Relaxed crystal structures

Cu3CdTi4O12 (Im-3), relaxed in r2SCAN:
{"group": "Im-3", "cell": {"a": 7.385}, "sites": [["Cu", "6b", 0, 0.5, 0.5], ["Cd", "2a", 0, 0, 0], ["Ti", "8c", 0.25, 0.25, 0.25], ["O", "24g", 0, 0.1782, 0.3047]]}

LaCu7O12 (Im-3), relaxed in r2SCAN:
{"group": "Im-3", "cell": {"a": 7.291}, "sites": [["Cu", "6b", 0, 0.5, 0.5], ["La", "2a", 0, 0, 0], ["Cu", "8c", 0.25, 0.25, 0.25], ["O", "24g", 0, 0.1723, 0.3132]]}

LaCu4Fe3O12 (Im-3), relaxed in r2SCAN:
{"group": "Im-3", "cell": {"a": 7.359}, "sites": [["Fe", "6b", 0, 0.5, 0.5], ["La", "2a", 0, 0, 0], ["Cu", "8c", 0.25, 0.25, 0.25], ["O", "24g", 0, 0.1707, 0.3182]]}

Cu3Mg4ZrO12 (Im-3), relaxed in r2SCAN:
{"group": "Im-3", "cell": {"a": 7.354}, "sites": [["Cu", "6b", 0, 0.5, 0.5], ["Zr", "2a", 0, 0, 0], ["Mg", "8c", 0.25, 0.25, 0.25], ["O", "24g", 0, 0.1511, 0.3003]]}
